Relaxed structures from a DFT study of an O vacancy near the interface of amorphous HfO2 on amorphous In2O3

They can include metastable forms and reference structures, such as a clean host or a free molecule. Learned potentials proposed many of the starting structures, and made any amorphous part.

A reaction's end (HHf40In52O157, charge +1), relaxed in r2SCAN:
250
Lattice="11 0 0 0 11 0 0 0 26.2338" pbc="T T T"
O 10.891 9.497 0.007
Hf 7.724 8.146 0.22
O 5.839 9.48 0.248
Hf 5.544 5.512 0.32
O 9.528 7.174 0.285
O 10.985 4.578 0.392
O 3.861 6.484 0.53
In 9.84 0.24 0.63
O 1.066 0.846 0.555
In 1.783 5.716 0.62
O 7.734 0.874 0.734
O 2.716 3.698 0.987
O 2.793 9.693 1.107
In 5.728 0.36 1.379
In 0.758 2.919 1.398
In 4.319 8.316 1.429
O 3.778 1.289 1.58
O 6.481 7.213 1.645
O 8.656 9.361 1.67
O 9.9 2.001 1.874
In 10.704 8.354 1.911
In 7.924 2.876 2.033
O 5.556 4.635 2.095
O 1.493 7.29 2.097
In 2.118 0.168 2.441
O 6.088 2.042 2.623
In 4.172 3.091 2.687
O 0.99 4.792 2.878
O 8.219 4.718 3.077
O 0.181 10.219 3.068
O 5.613 10.178 3.209
O 1.365 1.978 3.278
In 7.476 9.187 3.336
O 4.24 7.514 3.407
In 6.457 5.961 3.454
In 10.128 5.374 3.613
O 9.978 7.491 3.748
In 2.34 6.47 3.801
In 10.283 1.441 3.898
O 8.238 1.978 4.072
O 3.474 4.534 4.168
In 6.317 0.959 4.549
O 7.116 7.595 4.516
O 2.666 10.572 4.482
O 4.328 2.016 4.632
In 1.544 3.636 4.648
O 10.401 3.445 4.741
In 4.215 9.063 4.857
In 0.772 9.619 5.044
O 7.853 10.425 4.959
O 2.21 8.072 5.298
O 6.373 5.028 5.414
In 8.266 3.604 5.452
O 1.232 5.616 5.558
O 10.685 0.488 5.686
O 9.192 5.517 5.671
In 8.906 7.545 5.671
In 4.761 3.73 5.807
In 3.175 0.895 6.106
O 6.67 2.403 6.193
O 5.079 10.705 6.155
O 1.809 2.582 6.422
O 10.328 8.912 6.478
O 4.581 7.925 6.651
In 8.958 10.591 6.664
In 10.713 4.964 7.008
In 2.577 6.749 7.002
In 5.976 6.346 7.136
O 4.133 5.21 7.235
O 7.52 7.904 7.215
O 9.601 3.124 7.413
In 0.302 1.611 7.514
O 4.184 2.354 7.461
O 1.861 10.909 7.552
In 5.981 1.378 7.844
In 5.7 9.34 7.869
O 1.517 5.036 8.128
O 7.383 10.783 8.114
O 10.015 6.478 8.321
O 10.1 0.119 8.388
In 2.939 3.638 8.53
In 0.3 9.258 8.544
O 7.227 5.192 8.611
O 1.662 7.703 8.611
O 4.698 10.962 8.993
In 8.195 7.188 9.124
O 5.869 7.688 9.165
O 1.481 2.182 9.337
In 8.65 3.522 9.313
In 2.642 0.357 9.533
O 6.582 2.436 9.569
In 0.638 6.059 9.714
O 9.489 8.873 9.715
O 10.408 4.35 9.995
In 8.626 10.836 10.005
O 3.983 4.266 10.187
In 5.978 4.531 10.191
O 1.262 10.04 10.335
O 9.273 1.834 10.61
In 5.568 0.894 10.819
O 6.6 10.046 10.941
In 0.337 2.865 11.08
In 5.6 8.054 11.211
O 3.588 1.156 11.262
O 7.777 4.314 11.299
O 7.808 7.335 11.251
O 0.354 7.178 11.427
O 1.625 4.795 11.53
O 3.486 7.559 11.56
O 5.653 5.948 11.766
In 9.578 8.273 11.842
In 1.813 8.697 11.786
In 3.59 5.449 12.003
O 8.966 10.315 12.089
In 8.284 2.643 12.405
O 6.656 1.333 12.507
O 1.021 1.69 12.747
In 7.59 5.845 12.811
O 10.214 3.69 12.866
In 0.179 5.528 12.946
In 3.071 2.235 12.967
H 2.728 9.889 12.977
O 4.457 3.713 13.113
In 7.061 10.364 13.156
O 5.569 8.858 13.252
O 0.142 8.985 13.292
O 9.434 6.767 13.444
In 10.223 10.828 13.648
O 9.245 1.619 13.999
O 7.26 3.705 14.203
O 3.949 6.054 14.197
O 1.574 4.026 14.256
Hf 0.181 2.651 14.545
O 3.667 1.083 14.594
O 6.496 6.282 14.605
O 0.783 6.465 14.744
O 8.815 9.37 14.656
In 2.313 10.444 14.659
Hf 5.355 4.354 14.817
Hf 4.848 7.92 14.881
O 6.929 0.353 15.122
O 0.545 0.538 15.117
Hf 10.491 8.013 15.139
Hf 2.42 5.516 15.537
Hf 7.97 2.244 15.587
O 1.31 8.86 15.613
O 9.726 3.604 15.652
O 4.017 9.703 15.744
O 3.618 3.882 15.942
O 6.406 8.477 15.938
Hf 4.97 0.628 16.132
O 5.93 2.601 16.204
O 9.258 6.468 16.258
O 3.413 7.192 16.375
O 9.174 0.824 16.537
Hf 8.106 10.066 16.502
O 0.954 2.443 16.57
Hf 7.279 6.802 16.573
O 5.789 5.338 16.74
O 10.087 9.31 16.871
Hf 9.456 4.67 17.301
Hf 0.139 0.779 17.375
O 1.758 5.047 17.385
Hf 2.252 8.503 17.366
O 8.076 3.187 17.477
O 6.257 10.696 17.465
O 3.696 1.105 17.585
Hf 2.607 3.112 17.646
O 7.93 8.334 17.832
O 1.535 10.396 17.852
Hf 6.29 3.951 18.028
O 0.683 7.462 18.082
O 7.732 5.567 18.29
O 4.451 3.379 18.548
O 10.66 4.419 18.798
Hf 9.957 8.605 18.833
O 8.514 10.393 18.775
O 1.546 1.662 18.927
O 10.126 1.548 19.016
O 3.227 9.033 19.121
Hf 6.601 9.664 19.125
O 5.879 7.814 19.341
Hf 2.968 0.133 19.357
Hf 1.252 5.808 19.379
O 2.18 3.878 19.63
O 3.177 6.276 19.572
O 9.094 7.184 19.926
O 4.992 10.671 19.932
Hf 0.286 2.902 20.133
O 6.154 4.46 20.088
Hf 7.175 6.393 20.25
O 10.515 9.901 20.253
Hf 8.98 0.584 20.413
Hf 4.133 3.634 20.526
Hf 4.059 7.684 20.497
O 7.233 1.781 20.579
O 0.534 7.428 20.609
O 3.706 1.671 20.771
O 7.239 10.216 21.038
O 0.333 4.897 21.172
O 1.963 10.722 21.186
O 9.623 2.457 21.329
O 8.472 5.107 21.291
O 5.501 6.673 21.509
Hf 5.667 0.749 21.55
Hf 0.879 9.083 21.736
Hf 7.48 3.467 21.83
Hf 9.938 6.51 21.841
O 1.133 2.446 21.981
O 3.238 4.697 21.967
O 7.828 7.562 22.003
O 2.811 8.053 22.034
O 5.407 2.822 22.152
O 9.349 0.105 22.367
O 10.037 8.505 22.636
O 4.279 10.904 22.723
Hf 2.507 1.043 22.812
Hf 8.077 9.541 22.879
Hf 1.358 4.426 23.014
O 6.483 4.779 23.174
O 0.685 6.445 23.183
Hf 10.262 1.757 23.281
Hf 6.509 6.797 23.398
O 6.806 0.311 23.488
O 8.246 2.769 23.51
Hf 4.466 4.387 23.613
O 6.182 8.827 23.626
O 0.843 0.565 23.804
O 3.02 2.806 23.804
O 1.177 9.013 23.822
O 9.243 6.264 23.902
O 10.791 3.629 23.988
O 4.592 6.423 23.988
Hf 2.642 7.293 24.013
O 2.532 5.213 24.486
Hf 5.045 10.289 24.538
Hf 10.486 7.86 24.696
O 8.594 9 24.795
O 3.16 0.426 24.86
O 3.538 8.906 24.91
O 9.38 1.095 25.008
Hf 7.454 1.757 25.097
In 9.416 4.704 25.294
O 6.909 6.548 25.43
O 4.995 3.887 25.512
Hf 1.797 10.092 25.55
O 5.503 1.127 25.562
O 1.284 7.341 25.602
In 3.552 2.247 25.87
O 7.863 3.572 26.173

A reaction's end (HHf40In52O157, charge +1), relaxed in r2SCAN:
250
Lattice="11 0 0 0 11 0 0 0 26.2338" pbc="T T T"
O 10.878 9.494 0.011
Hf 7.715 8.138 0.228
Hf 5.556 5.496 0.332
O 9.514 7.162 0.28
O 5.817 9.469 0.253
O 10.98 4.574 0.41
O 3.866 6.461 0.528
In 9.824 0.24 0.616
O 1.06 0.841 0.552
In 1.78 5.714 0.633
O 7.725 0.868 0.72
O 2.716 3.693 0.983
O 2.784 9.698 1.098
In 5.727 0.352 1.384
In 0.763 2.91 1.399
In 4.294 8.304 1.412
O 3.781 1.287 1.583
O 6.495 7.185 1.636
O 8.661 9.362 1.665
O 9.901 1.991 1.864
In 10.72 8.365 1.92
In 7.931 2.882 2.04
O 5.572 4.623 2.105
O 1.516 7.306 2.095
In 2.124 0.168 2.442
O 6.101 2.035 2.615
In 4.18 3.086 2.692
O 1.025 4.811 2.879
O 8.243 4.728 3.062
O 0.201 10.22 3.092
O 5.643 10.182 3.22
O 1.38 1.983 3.275
In 7.505 9.194 3.346
O 4.259 7.518 3.391
In 6.487 5.96 3.453
In 10.152 5.365 3.608
O 9.985 7.477 3.726
In 2.36 6.476 3.804
In 10.294 1.424 3.888
O 8.256 1.987 4.065
O 3.495 4.536 4.172
In 6.354 0.965 4.545
O 7.142 7.596 4.516
O 2.709 10.581 4.471
O 4.364 2.026 4.629
O 10.419 3.436 4.699
In 1.558 3.643 4.655
In 4.257 9.069 4.842
O 7.909 10.436 4.953
In 0.831 9.646 5.079
O 2.254 8.078 5.294
O 6.421 5.031 5.41
In 8.323 3.603 5.469
O 1.264 5.618 5.576
O 10.716 0.504 5.689
O 9.251 5.518 5.693
In 8.95 7.547 5.653
In 4.803 3.74 5.8
In 3.222 0.908 6.096
O 5.135 10.717 6.137
O 6.714 2.414 6.187
O 1.848 2.604 6.432
O 10.374 8.909 6.472
O 4.639 7.931 6.629
In 9.006 10.579 6.669
In 2.632 6.75 6.998
In 10.761 5.007 7.07
In 6.032 6.35 7.126
O 4.186 5.215 7.234
O 7.584 7.912 7.207
O 4.231 2.357 7.449
O 9.657 3.14 7.404
In 0.345 1.609 7.514
O 1.907 10.915 7.507
In 6.026 1.369 7.819
In 5.76 9.334 7.847
O 7.435 10.781 8.112
O 1.574 5.066 8.167
O 10.156 0.107 8.389
O 10.099 6.546 8.36
In 2.966 3.627 8.505
O 7.285 5.186 8.597
O 1.737 7.715 8.594
In 0.334 9.223 8.569
O 4.744 10.944 8.953
In 8.246 7.192 9.125
O 5.929 7.661 9.13
O 1.529 2.171 9.335
In 8.7 3.529 9.301
In 2.679 0.323 9.498
O 6.625 2.422 9.548
O 9.527 8.879 9.735
In 0.733 6.12 9.774
O 10.46 4.39 9.954
In 8.69 10.839 10.007
O 4.021 4.222 10.177
In 6.016 4.511 10.161
O 1.333 10.002 10.32
O 9.323 1.845 10.589
In 5.628 0.858 10.768
O 6.647 10.015 10.918
In 0.379 2.915 11.062
O 3.651 1.06 11.239
In 5.651 8.022 11.171
O 7.812 4.294 11.268
O 7.862 7.324 11.25
O 1.647 4.827 11.527
O 0.485 7.267 11.501
O 3.556 7.546 11.504
O 5.701 5.913 11.763
In 3.622 5.444 11.947
In 9.642 8.268 11.852
In 1.988 8.845 11.931
O 9.003 10.328 12.097
In 8.313 2.627 12.368
O 6.683 1.311 12.481
O 1.099 1.802 12.733
O 10.226 3.719 12.847
In 7.642 5.809 12.794
In 3.147 2.179 12.894
In 0.225 5.566 12.983
O 4.471 3.694 13.088
In 7.093 10.339 13.127
O 5.618 8.823 13.219
O 10.977 8.958 13.442
O 9.447 6.723 13.45
In 10.088 10.793 13.8
O 9.245 1.659 13.992
O 7.249 3.707 14.18
O 3.956 5.975 14.189
O 1.51 4.145 14.3
In 2.187 10.351 14.295
H 4.558 10.072 14.394
Hf 0.2 2.672 14.512
O 3.614 1.081 14.583
O 6.5 6.267 14.591
O 8.65 9.363 14.686
Hf 5.34 4.335 14.793
O 0.796 6.539 14.821
Hf 4.914 7.754 14.787
O 6.896 0.406 15.115
O 0.536 0.569 15.09
Hf 10.475 8.02 15.194
O 4.228 9.785 15.266
Hf 7.971 2.272 15.567
Hf 2.42 5.549 15.554
O 9.715 3.606 15.655
O 1.292 8.976 15.692
O 3.596 3.873 15.94
O 6.318 8.424 15.993
Hf 4.945 0.782 16.11
O 5.904 2.638 16.188
O 9.219 6.461 16.271
O 3.389 7.352 16.28
O 9.147 0.828 16.512
Hf 8.018 10.099 16.511
O 0.942 2.461 16.558
Hf 7.253 6.804 16.608
O 5.746 5.349 16.735
O 10.025 9.354 16.867
Hf 0.124 0.771 17.337
Hf 9.43 4.669 17.295
O 1.78 5.089 17.402
Hf 2.109 8.467 17.422
O 6.15 10.696 17.436
O 8.031 3.203 17.467
O 3.628 1.054 17.555
Hf 2.569 3.134 17.64
O 7.896 8.353 17.844
Hf 6.255 3.976 18.041
O 1.408 10.343 17.988
O 0.547 7.421 18.08
O 7.695 5.574 18.311
O 4.432 3.326 18.548
O 10.649 4.404 18.778
Hf 9.872 8.635 18.83
O 8.427 10.436 18.76
O 1.532 1.68 18.909
O 10.112 1.526 18.998
O 3.235 9.051 19.069
Hf 6.528 9.688 19.119
O 5.851 7.826 19.337
Hf 2.921 0.132 19.365
Hf 1.2 5.807 19.406
O 3.108 6.342 19.531
O 2.159 3.892 19.635
O 9.055 7.197 19.936
O 4.945 10.681 19.954
Hf 0.261 2.89 20.121
O 6.101 4.476 20.091
Hf 7.136 6.409 20.266
O 10.419 9.898 20.281
Hf 8.945 0.588 20.407
Hf 4.101 3.613 20.53
Hf 4.021 7.714 20.485
O 7.193 1.789 20.579
O 0.506 7.434 20.621
O 3.656 1.666 20.795
O 7.2 10.213 21.038
O 0.292 4.894 21.168
O 1.911 10.721 21.178
O 9.597 2.453 21.311
O 8.441 5.106 21.281
O 5.456 6.704 21.502
Hf 5.646 0.747 21.573
Hf 0.831 9.089 21.746
Hf 7.444 3.474 21.83
Hf 9.902 6.512 21.848
O 1.103 2.449 21.975
O 3.212 4.703 21.954
O 7.797 7.556 22.016
O 2.776 8.073 22.023
O 5.375 2.82 22.158
O 9.306 0.117 22.374
O 10.002 8.504 22.646
O 4.245 10.896 22.727
Hf 2.482 1.046 22.808
Hf 8.051 9.545 22.88
Hf 1.332 4.425 23.01
O 6.444 4.796 23.152
O 0.67 6.446 23.172
Hf 10.236 1.762 23.272
Hf 6.457 6.812 23.401
O 6.773 0.321 23.485
O 8.217 2.775 23.502
Hf 4.432 4.394 23.612
O 6.154 8.841 23.624
O 0.814 0.565 23.794
O 2.993 2.809 23.798
O 1.146 9.014 23.826
O 9.239 6.258 23.906
O 10.767 3.633 23.989
O 4.548 6.435 23.969
Hf 2.606 7.295 24.003
O 2.508 5.21 24.479
Hf 5.018 10.291 24.544
Hf 10.463 7.859 24.702
O 8.572 9.003 24.798
O 3.138 0.435 24.858
O 3.511 8.908 24.907
O 9.361 1.111 25.002
Hf 7.433 1.769 25.099
In 9.412 4.715 25.314
O 6.885 6.554 25.417
O 4.99 3.885 25.501
Hf 1.779 10.099 25.55
O 5.487 1.124 25.566
O 1.263 7.328 25.602
In 3.547 2.247 25.871
O 7.846 3.583 26.176

A reaction's end (HHf40In52O157, charge +1), relaxed in r2SCAN:
250
Lattice="11 0 0 0 11 0 0 0 26.2338" pbc="T T T"
O 10.886 9.491 0.01
Hf 7.728 8.124 0.225
Hf 5.607 5.463 0.336
O 9.535 7.155 0.281
O 5.829 9.453 0.277
O 10.993 4.571 0.407
O 3.909 6.423 0.519
In 9.839 0.233 0.636
O 1.067 0.84 0.567
In 1.815 5.689 0.567
O 7.735 0.869 0.745
O 2.726 3.678 0.996
O 2.78 9.687 1.107
In 5.735 0.335 1.402
In 0.766 2.912 1.41
In 4.281 8.279 1.375
O 3.791 1.273 1.601
O 6.537 7.144 1.636
O 8.668 9.349 1.673
O 9.907 1.992 1.89
In 10.736 8.331 1.897
In 7.929 2.863 2.05
O 5.597 4.593 2.117
O 1.532 7.258 2.063
In 2.126 0.162 2.447
O 6.107 2.012 2.647
In 4.195 3.069 2.704
O 1.013 4.776 2.898
O 8.248 4.694 3.108
O 0.206 10.198 3.071
O 1.381 1.969 3.292
In 7.509 9.19 3.349
O 5.646 10.182 3.263
O 4.269 7.508 3.367
In 6.489 5.948 3.458
In 10.156 5.36 3.624
O 10.028 7.478 3.745
In 2.372 6.45 3.776
In 10.303 1.438 3.913
O 8.26 1.97 4.096
O 3.506 4.521 4.175
O 7.159 7.584 4.51
O 2.7 10.578 4.501
In 6.355 0.956 4.583
O 4.368 2.009 4.662
In 1.572 3.63 4.659
O 10.428 3.433 4.768
In 4.249 9.061 4.819
In 0.806 9.606 5.037
O 7.89 10.411 4.991
O 2.247 8.06 5.26
O 6.41 5.022 5.426
In 8.3 3.608 5.467
O 1.273 5.611 5.571
O 10.731 0.49 5.698
O 9.23 5.52 5.689
In 8.954 7.551 5.662
In 4.8 3.724 5.823
In 3.221 0.89 6.136
O 6.722 2.396 6.239
O 5.126 10.714 6.193
O 1.869 2.599 6.44
O 10.379 8.913 6.483
O 4.62 7.928 6.607
In 9.008 10.578 6.681
In 10.758 4.999 7.031
In 2.62 6.754 6.977
In 6.013 6.356 7.131
O 4.167 5.215 7.232
O 7.567 7.922 7.199
In 0.352 1.637 7.511
O 4.23 2.356 7.49
O 9.668 3.154 7.458
O 1.919 10.932 7.599
In 5.725 9.351 7.839
In 6.023 1.386 7.901
O 1.548 5.066 8.166
O 7.443 10.783 8.184
O 10.076 6.535 8.321
O 10.176 0.133 8.378
In 2.969 3.655 8.52
O 7.256 5.191 8.623
O 1.738 7.736 8.58
In 0.376 9.276 8.571
In 8.24 7.202 9.102
O 5.897 7.678 9.097
O 4.755 10.957 9.057
O 1.512 2.213 9.347
In 8.697 3.59 9.331
In 2.667 0.373 9.59
O 6.618 2.411 9.633
In 0.712 6.156 9.736
O 9.521 8.9 9.701
In 8.754 10.907 9.967
O 10.408 4.487 10.061
O 3.999 4.294 10.182
In 5.998 4.492 10.201
O 1.291 10.042 10.402
O 9.357 1.887 10.599
In 5.58 0.853 10.901
In 0.376 2.958 11.049
In 5.604 7.981 11.135
O 7.811 7.336 11.219
O 6.434 9.928 11.227
O 3.594 1.16 11.331
O 7.793 4.32 11.306
O 1.637 4.816 11.539
O 0.457 7.277 11.47
O 3.541 7.561 11.515
O 5.668 5.931 11.78
In 9.59 8.267 11.813
In 3.6 5.448 12.01
In 1.948 8.816 11.985
O 9.005 10.359 12.022
In 8.324 2.663 12.408
O 6.752 1.308 12.513
O 0.952 1.637 12.655
In 7.571 5.839 12.833
O 10.239 3.683 12.877
In 0.144 5.556 12.895
In 3.029 2.23 13.051
O 4.457 3.688 13.106
H 4.671 9.604 13.123
In 10.566 0.053 13.206
In 7.217 10.364 13.253
O 9.402 6.73 13.393
O 10.888 9.011 13.374
O 5.354 9.028 13.497
O 9.246 1.558 13.977
O 7.244 3.748 14.205
O 1.627 3.871 14.207
O 3.87 5.991 14.225
In 2.291 10.251 14.447
O 3.707 0.929 14.516
Hf 0.136 2.619 14.589
O 6.432 6.37 14.589
O 0.712 6.405 14.727
Hf 5.31 4.331 14.828
O 8.479 9.127 14.765
O 0.579 0.533 15.039
O 6.898 0.364 15.145
Hf 4.654 7.805 15.088
Hf 10.389 8.031 15.128
Hf 2.313 5.428 15.528
Hf 7.932 2.246 15.559
O 9.701 3.601 15.643
O 1.212 8.803 15.623
O 3.799 9.641 15.908
O 3.578 3.831 15.95
Hf 4.895 0.588 16.142
O 5.885 2.586 16.179
O 9.258 6.457 16.259
O 6.053 8.336 16.269
O 3.279 7.074 16.432
O 9.144 0.865 16.535
Hf 8.091 10.118 16.52
O 0.9 2.419 16.586
Hf 7.253 6.812 16.554
O 5.757 5.329 16.71
O 10.074 9.419 16.861
Hf 9.432 4.673 17.298
Hf 2.21 8.553 17.336
Hf 0.092 0.734 17.351
O 8.033 3.194 17.446
O 1.666 4.991 17.376
O 6.226 10.704 17.46
O 3.643 1.102 17.581
Hf 2.567 3.076 17.669
O 7.954 8.349 17.794
O 1.463 10.376 17.932
Hf 6.253 3.95 18.012
O 0.645 7.469 18.098
O 7.693 5.577 18.262
O 4.419 3.372 18.548
O 10.603 4.412 18.823
Hf 9.938 8.606 18.809
O 8.468 10.406 18.788
O 1.525 1.653 18.941
O 10.111 1.52 19.017
O 3.212 9.021 19.125
Hf 6.568 9.661 19.117
Hf 2.931 0.12 19.378
Hf 1.215 5.805 19.371
O 5.876 7.81 19.354
O 2.147 3.871 19.636
O 3.152 6.24 19.573
O 9.077 7.184 19.915
O 4.971 10.685 19.922
Hf 0.258 2.89 20.133
O 6.138 4.451 20.073
Hf 7.162 6.386 20.241
O 10.475 9.879 20.262
Hf 8.959 0.573 20.421
Hf 4.108 3.638 20.526
Hf 4.036 7.661 20.479
O 7.215 1.776 20.592
O 0.522 7.407 20.626
O 3.681 1.672 20.783
O 7.206 10.208 21.047
O 0.311 4.889 21.183
O 1.936 10.721 21.197
O 9.602 2.448 21.334
O 8.453 5.1 21.288
Hf 5.645 0.748 21.546
O 5.484 6.651 21.497
Hf 0.855 9.072 21.729
Hf 7.462 3.463 21.836
Hf 9.922 6.502 21.838
O 1.109 2.438 21.992
O 3.214 4.688 21.978
O 7.812 7.554 22.004
O 2.802 8.052 22.021
O 5.387 2.825 22.151
O 9.333 0.097 22.38
O 10.024 8.494 22.638
O 4.266 10.9 22.731
Hf 2.491 1.042 22.821
Hf 8.063 9.531 22.881
Hf 1.339 4.42 23.017
O 6.468 4.772 23.182
O 0.683 6.443 23.186
Hf 10.248 1.753 23.286
Hf 6.477 6.795 23.383
O 6.793 0.309 23.506
O 8.23 2.765 23.519
Hf 4.452 4.378 23.619
O 6.17 8.824 23.634
O 0.832 0.567 23.825
O 3.008 2.799 23.815
O 1.17 9.016 23.812
O 9.254 6.251 23.903
O 10.777 3.624 24.001
O 4.561 6.421 23.953
Hf 2.631 7.292 23.993
O 2.513 5.208 24.505
Hf 5.038 10.287 24.541
Hf 10.482 7.851 24.688
O 8.592 8.99 24.797
O 3.156 0.419 24.868
O 3.532 8.894 24.919
O 9.37 1.103 25.022
Hf 7.443 1.753 25.106
In 9.417 4.706 25.313
O 6.902 6.547 25.409
O 5.001 3.865 25.51
Hf 1.786 10.086 25.545
O 5.5 1.107 25.587
O 1.288 7.35 25.599
In 3.556 2.232 25.882
O 7.841 3.591 26.193

A reaction's end (HHf40In52O157, charge +1), relaxed in r2SCAN:
250
Lattice="11 0 0 0 11 0 0 0 26.2338" pbc="T T T"
O 10.904 9.511 0.014
Hf 7.722 8.16 0.216
Hf 5.513 5.551 0.291
O 9.526 7.198 0.297
O 5.835 9.507 0.256
O 10.963 4.587 0.418
O 3.827 6.515 0.524
In 9.835 0.244 0.635
O 1.07 0.869 0.554
O 7.735 0.877 0.736
In 1.756 5.734 0.682
O 2.704 3.72 0.99
O 2.793 9.731 1.109
In 5.722 0.39 1.378
In 0.756 2.92 1.386
In 4.304 8.341 1.427
O 3.777 1.322 1.584
O 6.455 7.25 1.634
O 8.659 9.38 1.673
O 9.897 2.011 1.87
In 10.704 8.385 1.918
In 7.929 2.906 2.027
O 5.544 4.676 2.071
O 1.505 7.349 2.117
In 2.119 0.2 2.445
O 6.09 2.081 2.61
In 4.17 3.131 2.681
O 1.008 4.855 2.886
O 8.217 4.75 3.08
O 0.18 10.258 3.084
O 5.607 10.224 3.223
O 1.367 2.016 3.282
In 7.465 9.229 3.33
In 6.45 5.994 3.433
O 4.238 7.554 3.415
In 10.129 5.396 3.612
O 9.993 7.508 3.747
In 2.338 6.516 3.828
In 10.28 1.462 3.892
O 8.239 2.017 4.066
O 3.475 4.57 4.173
In 6.329 1.007 4.54
O 7.125 7.623 4.497
O 2.672 10.616 4.486
O 4.34 2.057 4.627
O 10.398 3.473 4.71
In 1.537 3.682 4.655
In 4.22 9.11 4.854
O 7.859 10.463 4.954
In 0.782 9.667 5.065
O 2.216 8.119 5.317
O 6.385 5.07 5.399
In 8.287 3.646 5.453
O 1.245 5.65 5.598
In 8.92 7.58 5.642
O 10.677 0.53 5.693
O 9.222 5.55 5.708
In 4.775 3.775 5.797
In 3.179 0.951 6.099
O 6.689 2.447 6.191
O 5.086 10.757 6.167
O 1.81 2.65 6.443
O 10.337 8.944 6.481
O 4.593 7.97 6.645
In 8.954 10.604 6.668
In 2.589 6.808 7.029
In 10.728 5.051 7.088
In 5.997 6.392 7.11
O 4.146 5.257 7.232
O 7.549 7.941 7.19
O 4.196 2.398 7.447
O 9.633 3.178 7.432
In 0.293 1.642 7.506
O 1.864 10.973 7.537
In 5.981 1.394 7.816
In 5.691 9.379 7.872
O 7.38 10.797 8.117
O 1.532 5.141 8.2
O 10.091 0.141 8.396
O 10.073 6.599 8.382
In 2.925 3.688 8.48
O 7.243 5.22 8.58
O 1.702 7.794 8.639
In 0.283 9.288 8.581
O 4.691 0.008 9.001
In 8.198 7.226 9.105
O 5.91 7.726 9.141
O 1.471 2.245 9.32
In 8.658 3.537 9.32
In 2.63 0.425 9.515
O 6.594 2.442 9.539
In 0.689 6.193 9.808
O 9.487 8.906 9.771
O 10.39 4.458 9.994
In 8.6 10.837 10.021
In 5.968 4.53 10.125
O 3.976 4.224 10.172
O 1.262 10.113 10.357
O 9.297 1.814 10.63
In 5.542 0.963 10.811
O 6.605 10.099 10.945
In 0.345 2.963 11.035
O 7.766 4.277 11.244
O 7.775 7.346 11.223
In 5.654 8.047 11.207
O 3.558 1.137 11.298
O 3.581 7.536 11.352
O 1.605 4.886 11.511
O 0.492 7.39 11.557
O 5.663 5.911 11.724
In 2.122 8.869 11.79
In 9.554 8.194 11.878
In 3.611 5.437 11.97
O 8.967 10.25 12.186
In 8.305 2.66 12.411
O 6.643 1.382 12.5
O 0.967 1.641 12.618
In 7.555 5.79 12.768
O 10.251 3.658 12.86
In 3.049 2.224 13.02
In 0.173 5.532 12.964
O 4.466 3.678 13.074
In 6.994 10.413 13.117
In 10.578 0.074 13.164
O 9.391 6.584 13.324
O 5.569 8.855 13.301
H 0.602 8.699 13.579
O 10.668 8.946 13.684
O 9.265 1.548 13.952
O 3.909 5.991 14.143
O 7.285 3.695 14.18
O 1.621 3.893 14.192
In 2.373 10.258 14.391
O 3.725 0.925 14.484
O 6.479 6.328 14.541
Hf 0.155 2.601 14.585
Hf 5.369 4.293 14.793
O 0.771 6.428 14.765
Hf 4.819 7.798 14.9
O 0.624 0.515 14.963
O 7.008 0.2 15.105
O 8.5 8.522 15.284
Hf 7.97 2.165 15.547
Hf 2.401 5.443 15.513
Hf 10.478 7.899 15.554
O 1.304 8.858 15.643
O 9.696 3.523 15.667
O 3.894 9.629 15.798
O 3.629 3.82 15.922
Hf 4.936 0.549 16.117
O 5.913 2.497 16.089
O 3.367 7.07 16.342
O 6.013 8.225 16.342
O 9.445 6.31 16.44
O 9.211 0.797 16.494
Hf 7.388 6.859 16.474
O 0.943 2.364 16.565
O 5.886 5.273 16.634
Hf 8.143 10.046 16.605
O 10.186 9.482 17.033
Hf 2.385 8.548 17.296
Hf 0.145 0.669 17.366
Hf 9.419 4.53 17.373
O 1.737 4.971 17.36
O 6.251 10.649 17.438
O 3.696 1.071 17.549
O 8.003 3.061 17.478
Hf 2.606 3.051 17.637
O 7.999 8.303 17.91
O 1.577 10.357 17.931
Hf 6.276 3.936 17.994
O 0.71 7.467 17.973
O 7.725 5.529 18.261
O 4.449 3.345 18.53
O 10.67 4.362 18.826
O 8.452 10.435 18.798
O 1.579 1.634 18.933
Hf 10.051 8.558 18.923
O 10.164 1.492 19.005
O 3.301 8.999 19.138
Hf 6.579 9.655 19.142
Hf 1.259 5.789 19.315
Hf 2.98 0.107 19.381
O 5.89 7.814 19.434
O 2.185 3.86 19.615
O 3.183 6.228 19.553
O 9.13 7.114 19.945
O 5.012 10.738 19.906
Hf 0.319 2.862 20.13
O 6.154 4.451 20.058
Hf 7.189 6.373 20.217
O 10.499 9.904 20.304
Hf 8.975 0.588 20.42
Hf 4.136 3.636 20.511
O 0.535 7.475 20.514
Hf 4.06 7.619 20.518
O 7.242 1.787 20.607
O 3.695 1.678 20.801
O 7.216 10.216 21.058
O 0.356 4.916 21.153
O 1.972 10.7 21.198
O 9.648 2.445 21.316
O 8.462 5.101 21.322
O 5.504 6.592 21.53
Hf 5.67 0.759 21.556
Hf 9.948 6.495 21.841
Hf 0.899 9.064 21.758
Hf 7.474 3.467 21.852
O 1.145 2.444 21.99
O 3.245 4.695 21.955
O 7.824 7.573 21.99
O 2.814 8.025 22.049
O 5.409 2.837 22.15
O 9.339 0.11 22.383
O 10.046 8.493 22.635
O 4.287 10.892 22.722
Hf 2.527 1.048 22.814
Hf 8.076 9.537 22.877
Hf 1.367 4.436 22.994
O 0.702 6.465 23.15
O 6.503 4.758 23.227
Hf 10.274 1.754 23.279
Hf 6.528 6.784 23.387
O 6.806 0.31 23.503
O 8.27 2.758 23.508
Hf 4.471 4.391 23.607
O 6.19 8.816 23.647
O 0.859 0.56 23.807
O 3.034 2.808 23.803
O 1.182 9.008 23.841
O 9.251 6.266 23.905
O 10.802 3.637 23.981
O 4.613 6.422 24.027
Hf 2.647 7.286 24.044
O 2.538 5.213 24.463
Hf 5.055 10.293 24.545
Hf 10.483 7.867 24.703
O 8.606 9.014 24.798
O 3.176 0.442 24.859
O 3.535 8.917 24.927
O 9.398 1.103 25.015
Hf 7.465 1.753 25.099
In 9.42 4.695 25.285
O 6.923 6.558 25.434
O 4.981 3.903 25.518
Hf 1.8 10.123 25.544
O 5.507 1.146 25.562
O 1.261 7.303 25.606
In 3.556 2.268 25.871
O 7.873 3.567 26.166
